Relaxed structures from a DFT study of the aqueous cleavage of the Si-N bond of SiF-NH at a corner of the cage Si4(NH)6, whose other corners bear H (a cluster model of silicon nitride) by OH⁻; 3 further explicit waters

They can include metastable forms and fragments. Learned potentials proposed many of the starting structures.

The reactants' complex (1 F, 16 H, 6 N, 4 O and 4 Si atoms, charge -1, singlet), relaxed in B3LYP-D4 in a continuum of water:
31
pbc="F F F"
F -0.777 -1.838 -2.557
Si -0.123 -1.536 -1.119
N 0.432 -2.993 -0.386
Si 1.17 -2.758 1.187
N -0.048 -1.964 2.146
Si -0.629 -0.448 1.504
N 0.783 0.59 1.257
Si 2.018 -0.107 0.237
N 2.478 -1.626 0.961
N 1.213 -0.446 -1.294
N -1.246 -0.779 -0.076
O -2.574 1.326 -1.428
O 0.264 3.184 0.141
O -2.578 3.036 0.56
O -0.215 1.963 -2.318
H -0.254 -3.754 -0.401
H 1.624 -4.027 1.781
H 0.131 -1.946 3.153
H -1.588 0.202 2.411
H 1.182 0.91 2.146
H 3.185 0.768 0.039
H 3.347 -2.032 0.604
H 1.884 -0.705 -2.024
H -1.785 0.001 -0.525
H -3.315 1.236 -2.044
H 0.427 2.318 0.587
H 0.121 2.905 -0.795
H -2.671 2.388 -0.212
H -1.617 3.228 0.549
H -1.165 1.713 -2.04
H 0.327 1.192 -2.044

The products' complex (1 F, 16 H, 6 N, 4 O and 4 Si atoms, charge -1, singlet), relaxed in B3LYP-D4 in a continuum of water:
31
pbc="F F F"
F 0.382 -2.659 2.847
Si 0.041 -1.499 1.722
N 1.324 -0.34 1.775
Si 2.59 0.045 0.66
N 2.693 -1.345 -0.368
Si 1.176 -1.758 -1.1
N 0.588 -0.306 -1.848
Si 0.934 1.36 -1.539
N 2.192 1.393 -0.351
N -0.539 2.159 -1.09
N 0.17 -2.293 0.195
O -2.802 0.611 -1.959
O -1.38 -0.894 2.091
O -3.203 -1.116 0.208
O -1.589 1.731 1.805
H 1.11 0.433 2.409
H 3.858 0.36 1.353
H 3.483 -1.313 -1.016
H 1.292 -2.84 -2.101
H -0.303 -0.422 -2.337
H 1.369 2.087 -2.76
H 2.54 2.317 -0.089
H -0.624 3.139 -1.363
H -0.533 -3.001 -0.017
H -2.025 1.174 -1.719
H -2.512 -1.038 0.94
H -0.853 2.054 -0.117
H -2.925 0.017 -1.183
H -4.048 -0.918 0.636
H -0.916 2.124 2.379
H -1.489 0.739 1.938

An intermediate (1 F, 16 H, 6 N, 4 O and 4 Si atoms, charge -1, singlet), relaxed in B3LYP-D4 in a continuum of water:
31
pbc="F F F"
F 0.791 0.082 2.701
Si 0.45 -0.66 1.047
N 0.032 -1.525 -0.542
Si 0.042 -0.708 -2.066
N 1.594 0.074 -2.29
Si 2.065 0.982 -0.88
N 0.816 2.204 -0.631
Si -0.826 1.572 -0.511
N -1.145 0.547 -1.877
N -0.864 0.538 0.879
N 2.026 -0.046 0.513
O 0.292 -2.121 1.872
O -3.382 -0.759 1.001
O -2.307 -2.955 -0.364
O 1.309 2.805 2.205
H 0.666 -2.329 -0.599
H -0.238 -1.602 -3.209
H 2.328 -0.519 -2.685
H 3.386 1.622 -1.05
H 0.896 3.004 -1.265
H -1.783 2.691 -0.427
H -1.355 1.058 -2.737
H -0.925 1.1 1.73
H 2.561 0.349 1.288
H -2.519 -0.271 0.962
H -1.444 -2.427 -0.406
H -3.161 -1.602 0.548
H -2.115 -3.698 0.226
H 0.474 -2.025 2.817
H 1.165 1.889 2.519
H 1.171 2.73 1.231
